Relaxed crystal structures

Y5N4 (R-3m), relaxed in r2SCAN:
{"group": "R-3m", "cell": {"a": 4.023, "c": 36.816}, "sites": [["Y", "3a", 0, 0, 0], ["Y", "6c", 0, 0, 0.1336], ["Y", "6c", 0, 0, 0.2649], ["N", "6c", 0, 0, 0.0661], ["N", "6c", 0, 0, 0.2005]]}

Y5N4 (R-3m), relaxed in r2SCAN:
{"group": "R-3m", "cell": {"a": 3.484, "c": 43.048}, "sites": [["Y", "3a", 0, 0, 0], ["Y", "6c", 0, 0, 0.3971], ["Y", "6c", 0, 0, 0.2052], ["N", "6c", 0, 0, 0.1004], ["N", "6c", 0, 0, 0.3]]}

Y5N4 (I4/m), relaxed in r2SCAN:
{"group": "I4/m", "cell": {"a": 7.798, "c": 4.907}, "sites": [["Y", "2b", 0, 0, 0.5], ["Y", "8h", 0.3122, 0.1092, 0], ["N", "8h", 0.2024, 0.4012, 0]]}

Y5N4 (C2/m), relaxed in r2SCAN:
{"group": "C2/m", "cell": {"a": 11.574, "b": 3.48, "c": 8.568, "beta": 119.94}, "sites": [["Y", "2c", 0, 0, 0.5], ["Y", "4i", 0.6066, 0, 0.8888], ["Y", "4i", 0.2035, 0, 0.3095], ["N", "4i", 0.2, 0, 0.8034], ["N", "4i", 0.3987, 0, 0.5992]]}

Y5N4 (P-1), relaxed in r2SCAN:
{"group": "P-1", "cell": {"a": 6.032, "b": 6.96, "c": 7.807, "alpha": 77, "beta": 105.1, "gamma": 106.84}, "sites": [["Y", "2i", 0.5869, 0.3553, 0.697], ["Y", "2i", 0.7844, 0.0511, 0.1091], ["Y", "2i", 0.996, 0.7435, 0.5128], ["Y", "2i", 0.2066, 0.4564, 0.9079], ["Y", "2i", 0.4087, 0.1592, 0.3059], ["N", "2i", 0.3031, 0.5505, 0.6007], ["N", "2i", 0.5037, 0.2495, 0.001], ["N", "2i", 0.6998, 0.9507, 0.3977], ["N", "2i", 0.9017, 0.6507, 0.7989]]}

Y5N4 (P-3m1), relaxed in r2SCAN:
{"group": "P-3m1", "cell": {"a": 3.474, "c": 114.448}, "sites": [["Y", "1a", 0, 0, 0], ["Y", "2d", "1/3", "2/3", 0.0246], ["Y", "2d", "2/3", "1/3", 0.0493], ["Y", "2c", 0, 0, 0.0739], ["Y", "2d", "1/3", "2/3", 0.0986], ["Y", "2d", "2/3", "1/3", 0.1232], ["Y", "2c", 0, 0, 0.1479], ["Y", "2d", "1/3", "2/3", 0.1725], ["Y", "2d", "2/3", "1/3", 0.1972], ["Y", "2c", 0, 0, 0.2218], ["Y", "2d", "1/3", "2/3", 0.2465], ["Y", "2d", "2/3", "1/3", 0.2711], ["Y", "2c", 0, 0, 0.2957], ["Y", "2d", "1/3", "2/3", 0.3203], ["Y", "2d", "2/3", "1/3", 0.3448], ["Y", "2c", 0, 0, 0.3693], ["Y", "2d", "1/3", "2/3", 0.3937], ["Y", "2d", "2/3", "1/3", 0.4222], ["Y", "2c", 0, 0, 0.4476], ["Y", "2d", "2/3", "1/3", 0.4737], ["Y", "1b", 0, 0, 0.5], ["N", "2d", "2/3", "1/3", 0.0123], ["N", "2c", 0, 0, 0.037], ["N", "2d", "1/3", "2/3", 0.0616], ["N", "2d", "2/3", "1/3", 0.0863], ["N", "2c", 0, 0, 0.111], ["N", "2d", "1/3", "2/3", 0.1356], ["N", "2d", "2/3", "1/3", 0.1603], ["N", "2c", 0, 0, 0.185], ["N", "2d", "1/3", "2/3", 0.2096], ["N", "2d", "2/3", "1/3", 0.2343], ["N", "2c", 0, 0, 0.259], ["N", "2d", "1/3", "2/3", 0.2836], ["N", "2d", "2/3", "1/3", 0.3083], ["N", "2c", 0, 0, 0.3331], ["N", "2d", "1/3", "2/3", 0.3579], ["N", "2d", "2/3", "1/3", 0.3829]]}

Y5N4 (I4/mmm), relaxed in r2SCAN:
{"group": "I4/mmm", "cell": {"a": 3.483, "c": 24.378}, "sites": [["Y", "2a", 0, 0, 0], ["Y", "4e", 0, 0, 0.3963], ["Y", "4e", 0, 0, 0.2011], ["N", "4e", 0, 0, 0.097], ["N", "4e", 0, 0, 0.3008]]}

Y5N4 (C2/c), relaxed in r2SCAN:
{"group": "C2/c", "cell": {"a": 6.042, "b": 17.455, "c": 6.028, "beta": 109.69}, "sites": [["Y", "4d", 0.25, 0.25, 0.5], ["Y", "8f", 0.2675, 0.9448, -0.0062], ["Y", "8f", 0.2522, 0.1542, 0.0074], ["N", "4e", 0, 0.1493, 0.25], ["N", "4e", 0, 0.3518, 0.25], ["N", "4e", 0, 0.5497, 0.25], ["N", "4e", 0, 0.7491, 0.25]]}

Y5N4 (C2/m), relaxed in r2SCAN:
{"group": "C2/m", "cell": {"a": 6.032, "b": 10.443, "c": 28.579, "beta": 94.04}, "sites": [["Y", "4i", 0.3379, 0, 0.0538], ["Y", "8j", 0.3577, 0.34, 0.0538], ["Y", "4i", 0.0501, 0, 0.1503], ["Y", "8j", 0.05, 0.3333, 0.1502], ["Y", "4i", 0.7621, 0, 0.2466], ["Y", "8j", 0.7424, 0.3399, 0.2467], ["Y", "4i", 0.438, 0, 0.3544], ["Y", "8j", 0.458, 0.3401, 0.3544], ["Y", "4i", 0.1513, 0, 0.4526], ["Y", "8j", 0.1502, 0.3332, 0.4513], ["N", "2a", 0, 0, 0], ["N", "4i", 0.7011, 0, 0.0994], ["N", "8j", 0.699, 0.334, 0.0994], ["N", "4i", 0.3989, 0, 0.2011], ["N", "8j", 0.4011, 0.334, 0.2011], ["N", "4i", 0.1002, 0, 0.3007], ["N", "4i", 0.8005, 0, 0.399], ["N", "8j", 0.7991, 0.3338, 0.3991], ["N", "2d", 0, 0.5, 0.5], ["N", "4h", 0, 0.1666, 0.5]]}

Y5N4 (P-1), relaxed in r2SCAN:
{"group": "P-1", "cell": {"a": 6.032, "b": 6.032, "c": 28.58, "alpha": 87.97, "beta": 94.03, "gamma": 120.02}, "sites": [["Y", "2i", 0.3381, 0.0008, 0.0538], ["Y", "2i", 0.6988, 0.6804, 0.0538], ["Y", "2i", 0.0177, 0.3196, 0.0538], ["Y", "2i", 0.0506, 0, 0.1516], ["Y", "2i", 0.3831, 0.6668, 0.1489], ["Y", "2i", 0.7169, 0.3335, 0.1502], ["Y", "2i", 0.0956, 0.6661, 0.2467], ["Y", "2i", 0.416, 0.3472, 0.2466], ["Y", "2i", 0.7351, 0.9865, 0.2466], ["Y", "2i", 0.7717, 0.667, 0.3544], ["Y", "2i", 0.1317, 0.3469, 0.3545], ["Y", "2i", 0.4517, 0.987, 0.3545], ["Y", "2i", 0.4842, 0.6671, 0.4526], ["Y", "2i", 0.8175, 0.3335, 0.4513], ["Y", "2i", 0.1501, -0.0002, 0.4513], ["N", "1a", 0, 0, 0], ["N", "2i", 0.7013, 0.0001, 0.0994], ["N", "2i", 0.0334, 0.6681, 0.0994], ["N", "2i", 0.3652, 0.3323, 0.0994], ["N", "2i", 0.4003, -0.0013, 0.2011], ["N", "2i", 0.7324, 0.6667, 0.2011], ["N", "2i", 0.0685, 0.3346, 0.2011], ["N", "2i", 0.4336, 0.6668, 0.3007], ["N", "2i", 0.7987, -0.0009, 0.3991], ["N", "2i", 0.1343, 0.6668, 0.3991], ["N", "2i", 0.4665, 0.3345, 0.3991], ["N", "1f", 0.5, 0, 0.5], ["N", "2i", 0.8332, 0.6667, 0.5]]}

Y5N4 (P21), relaxed in r2SCAN:
{"group": "P2_1", "cell": {"a": 9.859, "b": 9.855, "c": 12.557, "beta": 101.32}, "sites": [["Y", "2a", 0.9079, 0.2492, 0.0927], ["Y", "2a", 0.9017, 0.7512, 0.1021], ["Y", "2a", 0.1496, -0.0012, 0.1021], ["Y", "2a", 0.1386, 0.5007, 0.0928], ["Y", "2a", 0.39, 0.2403, 0.0999], ["Y", "2a", 0.4008, 0.7592, 0.1086], ["Y", "2a", 0.6536, 0.9907, 0.1088], ["Y", "2a", 0.6597, 0.5095, 0.0996], ["Y", "2a", 0.9495, 0.9925, 0.2995], ["Y", "2a", 0.9401, 0.5083, 0.3011], ["Y", "2a", 0.2107, 0.2409, 0.3018], ["Y", "2a", 0.2021, 0.7583, 0.3004], ["Y", "2a", 0.4514, -0.0008, 0.3028], ["Y", "2a", 0.4621, 0.5005, 0.309], ["Y", "2a", 0.6916, 0.2505, 0.3086], ["Y", "2a", 0.6988, 0.75, 0.302], ["Y", "2a", 0.002, 0.2503, 0.5059], ["Y", "2a", 0.2491, 0.4987, 0.5063], ["Y", "2a", 0.247, 0.0009, 0.4977], ["Y", "2a", 0.4996, 0.25, 0.5024], ["N", "2a", 0.8989, 0.0009, 0.0991], ["N", "2a", 0.9, 0.4993, 0.1009], ["N", "2a", 0.1503, 0.2507, 0.1005], ["N", "2a", 0.1503, 0.7493, 0.0992], ["N", "2a", 0.4004, 0.0001, 0.1], ["N", "2a", 0.6497, 0.7499, 0.0999], ["N", "2a", 0.9506, 0.7496, 0.3015], ["N", "2a", 0.1998, 0.0001, 0.3002], ["N", "2a", 0.4502, 0.2504, 0.2996], ["N", "2a", 0.4497, 0.749, 0.2991], ["N", "2a", 0.7005, 0.0008, 0.3007], ["N", "2a", 0.7, 0.4993, 0.2995], ["N", "2a", -0.0002, 0.0008, 0.5005], ["N", "2a", 0.5008, -0.0002, 0.502], ["N", "2a", 0.2495, 0.2505, 0.4982], ["N", "2a", 0.2499, 0.7494, 0.5012]]}

Y5N4 (P-3m1), no spin, relaxed in r2SCAN:
{"group": "P-3m1", "cell": {"a": 3.474, "c": 114.234}, "sites": [["Y", "1a", 0, 0, 0], ["Y", "2d", "1/3", "2/3", 0.0247], ["Y", "2d", "2/3", "1/3", 0.0494], ["Y", "2c", 0, 0, 0.0741], ["Y", "2d", "1/3", "2/3", 0.0988], ["Y", "2d", "2/3", "1/3", 0.1235], ["Y", "2c", 0, 0, 0.1482], ["Y", "2d", "1/3", "2/3", 0.1729], ["Y", "2d", "2/3", "1/3", 0.1976], ["Y", "2c", 0, 0, 0.2223], ["Y", "2d", "1/3", "2/3", 0.247], ["Y", "2d", "2/3", "1/3", 0.2716], ["Y", "2c", 0, 0, 0.2963], ["Y", "2d", "1/3", "2/3", 0.3209], ["Y", "2d", "2/3", "1/3", 0.3455], ["Y", "2c", 0, 0, 0.3699], ["Y", "2d", "1/3", "2/3", 0.3944], ["Y", "2d", "2/3", "1/3", 0.4226], ["Y", "2c", 0, 0, 0.4482], ["Y", "2d", "2/3", "1/3", 0.474], ["Y", "1b", 0, 0, 0.5], ["N", "2d", "2/3", "1/3", 0.0124], ["N", "2c", 0, 0, 0.0371], ["N", "2d", "1/3", "2/3", 0.0618], ["N", "2d", "2/3", "1/3", 0.0865], ["N", "2c", 0, 0, 0.1112], ["N", "2d", "1/3", "2/3", 0.1359], ["N", "2d", "2/3", "1/3", 0.1606], ["N", "2c", 0, 0, 0.1853], ["N", "2d", "1/3", "2/3", 0.2101], ["N", "2d", "2/3", "1/3", 0.2348], ["N", "2c", 0, 0, 0.2595], ["N", "2d", "1/3", "2/3", 0.2842], ["N", "2d", "2/3", "1/3", 0.3089], ["N", "2c", 0, 0, 0.3337], ["N", "2d", "1/3", "2/3", 0.3586], ["N", "2d", "2/3", "1/3", 0.3837]]}

Y5N4 (R-3m), relaxed in r2SCAN:
{"group": "R-3m", "cell": {"a": 3.475, "c": 129.027}, "sites": [["Y", "3a", 0, 0, 0], ["Y", "6c", 0, 0, 0.0654], ["Y", "6c", 0, 0, 0.1305], ["Y", "6c", 0, 0, 0.1779], ["Y", "6c", 0, 0, 0.2462], ["Y", "6c", 0, 0, 0.3115], ["Y", "6c", 0, 0, 0.377], ["Y", "6c", 0, 0, 0.4421], ["N", "6c", 0, 0, 0.0328], ["N", "6c", 0, 0, 0.0987], ["N", "6c", 0, 0, 0.2124], ["N", "6c", 0, 0, 0.2786], ["N", "6c", 0, 0, 0.3443], ["N", "6c", 0, 0, 0.41]]}
